Relaxed surfaces of Y3Si2 (P4/mbm)

Miller indices refer to the conventional cell with roughly a = 7.5 Å, c = 4.2 Å. A slab's termination, or an adsorbate's site, needn't be the most stable one. Unless it was free, the lattice is the bulk crystal's, which may come from another functional.

A (001) slab with Y4 beyond the crystal's formula (Si12Y22, net moment 4.7 μB), relaxed in r2SCAN:
34
Lattice="7.5032 0 0 0 7.5032 0 0 0 28.0154" pbc="T T F"
Y 2.433 1.318 7.863
Y 6.185 2.433 7.863
Y 1.318 5.07 7.863
Y 5.07 6.185 7.863
Si 4.65 0.898 9.782
Si 0.898 2.854 9.782
Si 6.605 4.65 9.782
Si 2.854 6.605 9.782
Y 0 0 9.858
Y 3.752 3.752 9.858
Y 2.441 1.31 11.896
Y 6.193 2.441 11.896
Y 1.31 5.062 11.896
Y 5.062 6.193 11.896
Y 0 0 14.008
Si 4.624 0.872 14.008
Si 0.872 2.879 14.008
Y 3.752 3.752 14.008
Si 6.631 4.624 14.008
Si 2.879 6.631 14.008
Y 2.441 1.31 16.119
Y 6.193 2.441 16.119
Y 1.31 5.062 16.119
Y 5.062 6.193 16.119
Y 0 0 18.157
Si 4.65 0.898 18.233
Si 0.898 2.854 18.233
Y 3.752 3.752 18.157
Si 6.605 4.65 18.233
Si 2.854 6.605 18.233
Y 2.433 1.318 20.152
Y 6.185 2.433 20.152
Y 1.318 5.07 20.152
Y 5.07 6.185 20.152

A (001) slab with Y6 beyond the crystal's formula (Si24Y42, net moment 3.1 μB), relaxed in r2SCAN:
66
Lattice="7.5032 0 0 0 15.0064 0 0 0 28.0154" pbc="T T F"
Y 6.144 2.564 7.851
Y 1.211 5.19 7.854
Y 5.057 6.169 7.852
Y 2.427 8.815 7.873
Y 6.214 9.906 7.881
Y 1.32 12.458 7.886
Y 5.152 13.654 7.888
Y 0.16 0.103 9.624
Y 3.596 3.612 9.671
Si 4.707 0.849 9.75
Si 0.769 2.953 9.752
Si 6.535 4.672 9.838
Si 2.842 6.587 9.79
Si 4.645 8.379 9.793
Si 0.931 10.343 9.815
Y 3.791 11.258 9.849
Si 6.646 12.165 9.795
Si 2.939 14.097 9.767
Y 7.483 7.526 9.922
Y 2.439 1.306 11.943
Y 6.139 2.424 11.862
Y 1.296 5.047 11.905
Y 5.016 6.151 11.908
Y 2.454 8.811 11.908
Y 6.213 9.957 11.919
Y 1.339 12.607 11.87
Y 5.124 13.722 11.863
Y 0 0 14.008
Si 4.616 0.869 14.008
Si 0.839 2.865 14.006
Y 3.727 3.741 14.033
Si 6.6 4.608 14.004
Si 2.869 6.629 14.009
Y 0 7.503 14.008
Si 4.634 8.378 14.006
Si 0.904 10.398 14.011
Y 3.776 11.265 13.982
Si 6.664 12.141 14.009
Si 2.887 14.137 14.007
Y 6.164 2.399 16.146
Y 1.291 5.05 16.097
Y 5.049 6.196 16.107
Y 2.487 8.855 16.108
Y 6.207 9.959 16.11
Y 5.064 13.7 16.072
Y 2.379 1.284 16.153
Y 1.364 12.582 16.153
Y 0.02 7.481 18.094
Si 4.564 0.91 18.248
Si 0.857 2.842 18.22
Y 3.712 3.749 18.167
Si 6.572 4.663 18.201
Si 2.859 6.628 18.222
Si 4.661 8.419 18.225
Si 0.968 10.334 18.178
Y 3.907 11.395 18.344
Si 6.735 12.053 18.263
Si 2.797 14.157 18.265
Y 7.343 14.903 18.391
Y 2.351 1.353 20.128
Y 6.184 2.548 20.13
Y 1.289 5.1 20.135
Y 5.076 6.191 20.143
Y 2.447 8.837 20.164
Y 6.292 9.816 20.161
Y 1.359 12.442 20.165

A (001) slab with Y11 beyond the crystal's formula (Si22Y44, net moment 5.2 μB), relaxed in r2SCAN:
66
Lattice="7.5032 0 0 0 15.0064 0 0 0 28.0154" pbc="T T F"
Y 2.571 1.235 7.744
Y 5.029 6.177 7.85
Y 6.208 2.478 7.887
Y 1.242 5.024 7.916
Y 2.413 8.8 7.867
Y 6.179 9.943 7.864
Y 1.339 12.575 7.862
Y 5.125 13.695 7.861
Y 0.066 0.053 9.832
Si 4.68 0.892 9.791
Si 6.502 4.703 9.808
Si 2.816 6.567 9.792
Si 4.649 8.42 9.778
Si 0.9 10.363 9.782
Si 6.626 12.173 9.795
Si 2.882 14.117 9.779
Y 3.745 3.709 9.86
Y 7.493 7.484 9.861
Y 3.759 11.25 9.854
Y 6.173 2.459 11.923
Y 1.273 5.076 11.917
Y 5.028 6.207 11.899
Y 2.437 8.81 11.896
Y 6.196 9.947 11.894
Y 1.32 12.575 11.891
Y 5.095 13.687 11.894
Y 2.498 1.261 11.955
Y 0 0 14.008
Si 4.626 0.879 14.006
Si 0.863 2.873 13.981
Y 3.735 3.753 13.996
Si 6.616 4.624 14.014
Si 2.87 6.631 14.006
Y 0 7.503 14.008
Si 4.633 8.376 14.009
Si 0.887 10.383 14.001
Y 3.768 11.253 14.019
Si 6.641 12.133 14.034
Si 2.877 14.127 14.009
Y 2.408 1.32 16.121
Y 6.183 2.432 16.125
Y 1.307 5.059 16.121
Y 5.066 6.196 16.119
Y 2.475 8.799 16.116
Y 6.23 9.931 16.099
Y 1.33 12.547 16.092
Y 5.005 13.745 16.06
Si 4.621 0.889 18.236
Si 0.877 2.834 18.221
Y 3.744 3.757 18.162
Si 6.603 4.644 18.234
Si 2.854 6.587 18.237
Y 0.01 7.522 18.154
Si 4.687 8.44 18.223
Si 1.001 10.304 18.207
Y 3.759 11.297 18.156
Si 2.823 14.114 18.224
Y 7.437 14.953 18.184
Y 5.09 6.206 20.149
Y 6.261 9.982 20.1
Y 1.295 12.528 20.129
Y 2.378 1.312 20.155
Y 6.164 2.431 20.153
Y 1.325 5.063 20.152
Y 2.474 8.83 20.166
Y 4.932 13.771 20.272
